Relaxed point defects in CaTa2O4 (Pmm2)

Each is one defect in a periodic cell, named by the atoms that it adds and removes. Nearby atoms may have rearranged, and its site needn't be the most stable one. Unless it was free, the lattice is the bulk crystal's, which may come from another functional.

O in place of one Ta atom (Ca8O33Ta15, charge -3, atomic moments summing to 1.4 μB), loosely relaxed in r2SCAN:
56
Lattice="-5.8134 -5.9931 5.0287 5.8134 -5.9931 5.0287 -5.8134 5.9931 5.0287" pbc="T T T"
O 0.002 -1.685 1.585
Ca -2.878 0.022 3.23
O 4.096 -4.483 3.867
O -4.213 -4.375 4.141
O 1.431 -4.326 4.139
O 1.43 -1.664 4.139
O -4.214 -1.615 4.141
O -4.32 1.674 4.106
O -4.321 4.323 4.106
O -1.409 -4.352 4.173
O -1.41 -1.638 4.174
Ta -2.901 -2.995 5.008
Ta 0.029 -2.995 4.983
Ca 0.03 -6.003 5.145
Ca -5.979 -5.371 5.214
Ca -5.979 -0.618 5.214
O -2.953 -7.689 6.601
O 0.056 -4.287 6.645
O 0.055 -1.703 6.646
O -5.811 1.688 6.613
O -2.952 1.699 6.601
O 0.025 -7.68 6.722
O 2.94 -7.688 6.725
O -2.859 -4.279 6.669
O 2.99 -4.326 6.659
O -2.859 -1.711 6.669
O -5.602 -4.515 7.202
O -5.603 -1.475 7.202
Ta -7.084 -2.995 7.545
Ta -1.405 -2.995 7.507
Ta 1.537 -2.995 7.465
Ta -7.224 2.998 7.503
Ta -4.39 2.998 7.453
Ta 1.478 -8.988 7.599
Ta -4.329 -2.995 7.629
Ca -3.09 -5.958 8.12
Ca -3.09 -0.032 8.12
Ca -8.691 -0.019 8.259
O -1.718 -7.501 8.897
O -1.439 -4.333 9.174
O -1.44 -1.658 9.175
O -7.236 -4.325 9.266
O -7.237 -1.664 9.267
O -4.28 -4.333 9.364
O -4.281 -1.658 9.364
Ta -2.81 -8.989 9.949
Ta -8.713 -2.995 10.017
Ta 0.022 -2.995 9.987
Ta -5.772 -2.995 10.121
Ta -2.85 -2.995 10.102
Ca -5.783 -5.981 10.174
O -0.927 -8.989 10.635
O -2.824 -7.657 11.687
O -5.787 -4.304 11.75
O -2.873 -4.295 11.754
Ta -7.308 -2.995 12.527

O in place of one Ta atom (Ca8O33Ta15, charge -5), loosely relaxed in r2SCAN:
56
Lattice="-5.8134 -5.9931 5.0287 5.8134 -5.9931 5.0287 -5.8134 5.9931 5.0287" pbc="T T T"
O -0.011 -1.687 1.626
Ca -2.705 0.046 3.175
O -3.947 -4.506 4.083
O 3.936 -4.502 4.08
O -3.947 -1.481 4.084
O -1.356 -4.375 4.177
O 1.345 -4.373 4.178
O -1.356 -1.614 4.178
O 1.343 -1.615 4.177
O -4.343 1.667 4.176
O -4.344 4.331 4.176
Ta -0.007 -2.994 5.016
Ta -2.891 -2.994 5.052
Ta 2.878 -2.994 5.053
Ta -2.919 2.999 5.053
Ca -0.002 -5.997 5.23
O -2.955 -7.693 6.694
O 2.936 -7.694 6.697
O -2.889 -4.299 6.72
O -0.009 -4.292 6.704
O 2.874 -4.3 6.718
O -2.89 -1.689 6.721
O -0.009 -1.697 6.705
O -5.823 1.69 6.654
O -2.953 1.705 6.694
O -0.01 -7.661 6.756
O -5.819 -4.437 7.039
O -5.82 -1.553 7.036
Ta -7.232 -2.994 7.543
Ta -4.409 -2.994 7.547
Ta -1.466 -2.994 7.549
Ta -7.232 2.998 7.514
Ta -4.411 2.999 7.513
Ta 1.452 -2.994 7.551
Ta -1.534 -8.986 7.653
Ta 1.516 -8.987 7.656
Ca -3.122 -5.947 8.202
Ca -8.52 -0.043 8.205
Ca -3.118 -0.041 8.204
O -0.01 -8.986 8.916
O -1.881 -7.476 9.11
O -1.487 -4.326 9.204
O -1.488 -1.664 9.205
O -4.381 -4.351 9.327
O -7.26 -4.349 9.329
O -7.26 -1.638 9.329
O -4.381 -1.637 9.327
Ca -0.006 -11.131 10.033
Ca -0.008 -6.838 10.031
Ta -0.007 -2.995 10.038
Ta -5.821 -2.994 10.145
Ta -2.911 -2.995 10.084
Ca -5.816 -5.984 10.259
O -2.94 -7.682 11.747
O -2.878 -4.289 11.725
O -5.824 -4.319 11.786

O in place of one Ta atom (Ca8O33Ta15, charge -2, atomic moments summing to 0.7 μB), loosely relaxed in r2SCAN:
56
Lattice="-5.8134 -5.9931 5.0287 5.8134 -5.9931 5.0287 -5.8134 5.9931 5.0287" pbc="T T T"
O 0.002 -1.678 1.579
Ca -2.877 0.026 3.232
O 4.111 -4.456 3.843
O -4.232 -4.329 4.116
O 1.434 -4.325 4.143
O -4.233 -1.662 4.116
O 1.433 -1.664 4.144
O -4.323 1.67 4.103
O -4.323 4.327 4.103
O -1.412 -4.348 4.177
O -1.413 -1.642 4.178
Ta -2.89 -2.995 5.014
Ta 0.032 -2.995 4.984
Ca 0.031 -6.007 5.172
Ca -5.984 -5.398 5.223
Ca -5.984 -0.592 5.223
O -2.963 -7.703 6.593
O 0.056 -4.283 6.646
O 0.056 -1.707 6.647
O -5.811 1.681 6.606
O -2.963 1.713 6.593
O 2.954 -7.695 6.712
O -2.868 -4.28 6.666
O 2.997 -4.327 6.658
O -2.868 -1.71 6.666
O 0.027 -7.713 6.783
O -5.599 -4.499 7.197
O -5.6 -1.492 7.198
Ta -7.083 -2.995 7.544
Ta -1.405 -2.995 7.505
Ta 1.537 -2.995 7.463
Ta -7.204 2.998 7.498
Ta -4.41 2.998 7.452
Ta 1.558 -8.988 7.583
Ta -4.329 -2.995 7.628
Ca -3.089 -5.956 8.123
Ca -3.089 -0.034 8.124
Ca -8.69 -0.023 8.261
O -1.703 -7.528 8.873
O -1.437 -4.336 9.169
O -1.438 -1.654 9.17
O -7.231 -4.322 9.271
O -7.232 -1.668 9.272
O -4.289 -4.323 9.367
O -4.289 -1.667 9.367
Ta -2.817 -8.989 9.961
Ta -8.72 -2.995 9.993
Ta 0.023 -2.995 9.981
Ta -5.775 -2.995 10.144
Ta -2.842 -2.995 10.078
Ca -5.783 -5.976 10.201
O -0.929 -8.989 10.627
O -2.816 -7.656 11.686
O -2.859 -4.288 11.741
O -5.786 -4.27 11.812
Ta -7.382 -2.995 12.514

O in place of one Ta atom (Ca8O33Ta15, charge -4, atomic moments summing to 0.7 μB), loosely relaxed in r2SCAN:
56
Lattice="-5.8134 -5.9931 5.0287 5.8134 -5.9931 5.0287 -5.8134 5.9931 5.0287" pbc="T T T"
O 0.001 -1.686 1.591
Ca -2.87 0.015 3.223
O 4.084 -4.485 3.872
O -4.224 -4.384 4.105
O 1.425 -4.326 4.138
O 1.425 -1.664 4.139
O -4.225 -1.606 4.105
O -4.316 1.673 4.109
O -4.317 4.323 4.109
O -1.404 -4.383 4.168
O -1.405 -1.607 4.169
Ta -2.93 -2.995 5.038
Ta 0.012 -2.995 4.978
Ca 0.023 -6.002 5.135
Ca -5.958 -5.298 5.217
Ca -5.959 -0.691 5.217
O -2.958 -7.685 6.606
O 0.068 -4.289 6.643
O 0.068 -1.701 6.643
O -5.812 1.689 6.619
O -2.958 1.696 6.606
O 0.02 -7.677 6.713
O 2.947 -7.681 6.712
O -2.819 -4.3 6.682
O 2.987 -4.326 6.662
O -2.82 -1.691 6.682
O -5.634 -4.537 7.221
O -5.634 -1.454 7.222
Ta -1.395 -2.995 7.509
Ta 1.54 -2.995 7.467
Ta -7.235 2.998 7.511
Ta -4.396 2.998 7.457
Ta 1.48 -8.988 7.592
Ta -7.074 -2.995 7.555
Ta -4.299 -2.995 7.579
Ca -3.092 -5.952 8.133
Ca -3.092 -0.038 8.133
Ca -8.683 -0.012 8.252
O -1.73 -7.498 8.901
O -1.432 -4.332 9.183
O -1.433 -1.658 9.183
O -7.242 -4.324 9.276
O -7.242 -1.666 9.277
O -4.281 -4.353 9.363
O -4.281 -1.638 9.363
Ta -2.819 -8.988 9.952
Ta -8.714 -2.995 10.023
Ta 0.022 -2.995 9.995
Ta -5.763 -2.995 10.112
Ta -2.859 -2.995 10.088
Ca -5.791 -5.981 10.164
O -0.937 -8.988 10.635
O -2.827 -7.657 11.691
O -5.793 -4.306 11.742
O -2.866 -4.302 11.741
Ta -7.302 -2.995 12.523

One interstitial Ca atom (Ca23O88Ta44, charge +2), loosely relaxed in r2SCAN:
155
Lattice="0 -11.9863 5.0287 5.8134 -5.9931 -10.0575 11.6268 5.9931 0" pbc="T T T"
Ca 7.336 -5.992 -9.27
O 5.812 -7.563 -8.405
O 8.724 -7.595 -8.353
O 8.728 -4.394 -8.357
O 11.644 -4.289 -8.397
O 14.544 -4.259 -8.376
O 11.606 -1.705 -8.395
O 14.525 -1.603 -8.353
Ta 10.185 -8.967 -7.553
Ta 7.259 -3.046 -7.55
Ta 7.258 -8.948 -7.549
Ta 10.185 -3.024 -7.55
Ta 13.067 -2.974 -7.55
Ta 15.994 -2.954 -7.548
Ca 8.708 -11.98 -6.839
Ca 14.547 -5.986 -6.84
Ca 8.828 -5.999 -6.552
Ca 14.427 -0.007 -6.551
O 7.255 -13.673 -5.856
O 10.167 -13.638 -5.866
O 15.936 -10.375 -5.902
O 7.256 -10.33 -5.886
O 10.174 -10.335 -5.881
O 13.075 -10.348 -5.885
O 13.091 -7.65 -5.861
O 15.998 -7.681 -5.856
O 4.36 -4.37 -5.85
O 13.085 -4.337 -5.873
O 15.995 -4.335 -5.884
O 7.257 -1.675 -5.888
O 10.165 -1.664 -5.874
O 10.21 -7.651 -5.834
O 4.361 -7.632 -5.847
O 7.267 -7.634 -5.846
O 7.266 -4.366 -5.848
O 10.206 -4.348 -5.835
O 13.044 -1.652 -5.837
Ta 5.814 -15.069 -5.061
Ta 8.729 -15.001 -5.027
Ta 5.813 -8.995 -5.036
Ta 8.723 -9 -5.011
Ta 11.635 -9.005 -5.037
Ta 14.527 -9.012 -5.027
Ta 5.812 -3.01 -5.038
Ta 8.719 -2.998 -5.009
Ta 11.625 -2.999 -5.027
Ta 14.533 -3.001 -5.008
Ta 14.528 2.985 -5.022
Ca 5.813 -12.02 -4.886
Ca 11.609 -11.992 -4.899
Ca 5.816 -6.001 -4.851
Ca 11.712 -5.999 -4.846
Ca 11.536 0.003 -4.849
Ca 15.913 -11.986 -4.241
O 5.814 -16.411 -3.383
O 5.814 -13.763 -3.394
O 5.811 -10.301 -3.378
O 8.721 -10.307 -3.36
O 11.624 -10.304 -3.37
O 5.815 -7.706 -3.368
O 8.723 -7.693 -3.357
O 11.645 -7.716 -3.364
O 2.895 -4.3 -3.351
O 5.812 -4.292 -3.362
O 8.716 -4.297 -3.35
O 11.627 -4.29 -3.358
O 14.528 -4.307 -3.354
O 2.911 -1.703 -3.391
O 5.803 -1.7 -3.384
O 8.717 -1.683 -3.36
O 11.622 -1.699 -3.365
O 14.536 -1.69 -3.358
O 11.618 1.72 -3.356
O 8.707 -13.724 -3.346
O 14.53 -10.391 -3.328
O 14.545 -7.729 -3.346
Ta 4.369 -15.032 -2.523
Ta 4.366 -8.996 -2.531
Ta 7.259 -9.002 -2.532
Ta 10.181 -9 -2.53
Ta 13.071 -9.024 -2.522
Ta 4.367 -2.998 -2.533
Ta 7.257 -2.986 -2.53
Ta 10.177 -2.989 -2.524
Ta 13.073 -2.99 -2.524
Ta 13.07 3.016 -2.532
Ca 8.714 -12.001 -1.817
Ca 2.892 -5.988 -1.797
Ca 8.718 -5.992 -1.798
Ca 14.533 -6.001 -1.805
Ca 8.727 0.01 -1.8
O 4.366 -13.663 -0.859
O 13.078 -7.657 -0.852
O 4.365 -7.636 -0.853
O 7.262 -7.649 -0.85
O 1.504 -1.604 -0.869
O 4.363 -1.635 -0.853
O 10.116 4.388 -0.867
O 4.356 -10.336 -0.844
O 7.259 -10.349 -0.849
O 10.167 -10.343 -0.844
O 13.04 -10.344 -0.808
O 10.172 -7.648 -0.85
O 1.437 -4.294 -0.829
O 4.354 -4.331 -0.838
O 7.261 -4.327 -0.842
O 10.172 -4.328 -0.841
O 13.076 -4.332 -0.842
O 7.258 -1.634 -0.848
O 10.179 -1.628 -0.843
O 13.072 -1.63 -0.843
O 7.268 1.66 -0.837
O 10.183 1.699 -0.828
Ta 2.905 -8.971 -0.003
Ta 5.811 -8.991 -0.021
Ta 8.713 -9.002 -0.004
Ta 11.614 -8.985 -0.011
Ta 2.914 -2.973 0.003
Ta 5.812 -2.983 -0.016
Ta 8.719 -2.973 -0.002
Ta 11.626 -2.98 -0.016
Ta 8.708 3.019 0.004
Ta 11.624 3.088 -0.029
Ca 5.821 -11.99 0.115
Ca 5.805 -5.987 0.117
Ca 11.625 -5.984 0.117
Ca 5.827 0.007 0.13
Ca 11.625 0.037 0.147
O 2.91 -10.269 1.639
O 5.819 -7.687 1.649
O 8.707 -7.699 1.637
O 11.621 -7.683 1.643
O 8.711 -4.275 1.638
O 11.625 -4.283 1.64
O 11.625 1.776 1.634
O 5.802 -10.288 1.65
O 8.724 -10.294 1.676
O 2.903 -7.673 1.674
O 2.893 -4.261 1.679
O 5.806 -4.279 1.652
O 5.813 -1.686 1.66
O 8.723 -1.681 1.678
O 11.626 -1.692 1.666
Ta 1.448 -8.992 2.491
Ta 4.368 -8.977 2.489
Ta 7.253 -8.995 2.49
Ta 10.172 -8.969 2.496
Ta 7.257 -2.984 2.493
Ta 10.179 -3 2.492
Ca 2.978 -11.978 3.049
Ca 8.647 -5.989 3.045
O 1.506 -10.373 4.156
O 4.368 -10.339 4.176
O 7.255 -7.635 4.178
Ta 5.811 -8.988 5.015

One Ca vacancy (Ca21O88Ta44, charge -2), loosely relaxed in r2SCAN:
153
Lattice="0 -11.9863 5.0287 5.8134 -5.9931 -10.0575 11.6268 5.9931 0" pbc="T T T"
O 5.813 -7.728 -8.35
O 8.731 -7.703 -8.374
O 8.732 -4.281 -8.373
O 11.62 -4.3 -8.394
O 14.526 -4.315 -8.366
O 11.633 -1.693 -8.393
O 14.521 -1.711 -8.373
Ta 7.252 -8.998 -7.551
Ta 16.001 -3.005 -7.552
Ta 10.182 -8.995 -7.545
Ta 10.184 -2.989 -7.546
Ta 13.07 -3.005 -7.547
Ca 8.671 -5.993 -6.873
Ca 14.584 0.001 -6.873
Ca 8.72 -11.988 -6.808
Ca 14.535 -5.995 -6.814
O 7.252 -13.632 -5.85
O 10.187 -13.618 -5.863
O 7.264 -10.349 -5.85
O 10.179 -10.343 -5.853
O 13.086 -10.33 -5.859
O 15.953 -10.262 -5.882
O 4.362 -7.647 -5.851
O 7.263 -7.646 -5.852
O 10.166 -7.637 -5.862
O 13.065 -7.624 -5.863
O 16.001 -7.639 -5.85
O 13.073 -4.351 -5.853
O 15.988 -4.356 -5.851
O 4.364 -4.344 -5.853
O 7.265 -4.344 -5.851
O 10.168 -4.346 -5.862
O 10.179 -1.642 -5.853
O 13.086 -1.648 -5.862
O 7.264 -1.638 -5.848
Ta 5.813 -15.046 -5.019
Ta 8.72 -14.961 -5.009
Ta 5.813 -9 -5.029
Ta 8.72 -8.991 -5.006
Ta 11.626 -8.985 -5.033
Ta 14.533 -8.967 -5.009
Ta 2.908 -2.996 -5.002
Ta 5.814 -2.994 -5.028
Ta 8.719 -2.996 -5.006
Ta 11.627 -2.997 -5.033
Ta 14.534 -3 -5.006
Ca 5.814 -12.006 -4.884
Ca 11.658 -11.984 -4.904
Ca 5.812 -5.995 -4.899
Ca 11.606 -5.992 -4.896
Ca 11.647 -0.002 -4.903
O 5.814 -13.69 -3.371
O 5.813 -10.295 -3.354
O 11.626 -10.286 -3.365
O 5.812 -7.694 -3.36
O 11.618 -7.683 -3.361
O 5.816 -4.3 -3.361
O 11.625 -4.296 -3.361
O 5.818 -1.699 -3.354
O 11.629 -1.697 -3.363
O 11.628 1.681 -3.375
O 5.813 -16.245 -3.321
O 8.727 -13.664 -3.336
O 8.719 -10.299 -3.338
O 14.52 -10.273 -3.345
O 8.718 -7.681 -3.338
O 14.526 -7.669 -3.335
O 2.916 -4.318 -3.348
O 8.722 -4.306 -3.339
O 14.533 -4.307 -3.336
O 2.904 -1.691 -3.328
O 8.72 -1.688 -3.339
O 14.535 -1.691 -3.339
Ta 4.375 -14.975 -2.52
Ta 7.252 -14.976 -2.521
Ta 4.366 -8.992 -2.514
Ta 7.261 -8.991 -2.515
Ta 10.18 -8.99 -2.518
Ta 13.071 -8.981 -2.516
Ta 4.364 -2.999 -2.516
Ta 7.261 -3 -2.516
Ta 10.179 -2.995 -2.519
Ta 13.075 -2.997 -2.518
Ta 10.181 2.975 -2.518
Ta 13.076 2.975 -2.518
Ca 8.716 -11.988 -1.783
Ca 2.91 -5.99 -1.783
Ca 8.723 -5.993 -1.783
Ca 14.533 -5.996 -1.777
Ca 8.715 0.003 -1.783
O 1.487 -1.723 -0.853
O 10.141 4.271 -0.854
O 4.364 -13.623 -0.82
O 4.363 -10.342 -0.826
O 7.261 -10.341 -0.827
O 10.175 -10.344 -0.834
O 13.086 -10.343 -0.839
O 4.366 -7.64 -0.828
O 7.264 -7.638 -0.828
O 10.175 -7.639 -0.827
O 13.075 -7.634 -0.822
O 4.374 -4.362 -0.831
O 7.266 -4.351 -0.829
O 1.44 -4.348 -0.823
O 10.177 -4.345 -0.829
O 13.076 -4.345 -0.828
O 4.353 -1.655 -0.83
O 7.26 -1.647 -0.831
O 10.172 -1.643 -0.836
O 13.081 -1.643 -0.835
O 7.252 1.633 -0.836
O 10.186 1.646 -0.824
Ta 2.907 -8.988 0.029
Ta 5.814 -8.99 0.001
Ta 8.721 -8.991 0.028
Ta 11.629 -8.995 -0.005
Ta 2.906 -3.018 0.021
Ta 5.811 -3 -0.002
Ta 8.719 -2.995 0.027
Ta 11.627 -2.987 -0.004
Ta 8.72 2.976 0.019
Ta 11.627 3.059 0.009
Ca 5.783 -0.001 0.124
Ca 11.627 0.021 0.134
Ca 5.805 -11.987 0.163
Ca 5.824 -5.994 0.159
Ca 11.626 -5.993 0.167
O 2.902 -10.294 1.697
O 5.814 -10.287 1.668
O 8.711 -10.31 1.679
O 2.916 -7.669 1.68
O 5.812 -7.692 1.668
O 8.726 -7.685 1.696
O 11.627 -7.705 1.664
O 2.914 -4.315 1.693
O 5.816 -4.298 1.67
O 8.724 -4.3 1.697
O 11.626 -4.278 1.663
O 5.811 -1.697 1.663
O 8.712 -1.676 1.678
O 11.626 -1.68 1.654
O 11.626 1.702 1.655
Ta 1.447 -8.967 2.512
Ta 4.364 -8.989 2.512
Ta 7.264 -8.989 2.512
Ta 7.262 -2.994 2.511
Ta 10.179 -2.974 2.512
Ca 2.739 -11.986 3.338
Ca 8.887 -5.992 3.338
O 1.485 -10.263 4.175
O 4.351 -10.334 4.197
O 7.275 -7.644 4.197
Ta 5.813 -8.989 5.024
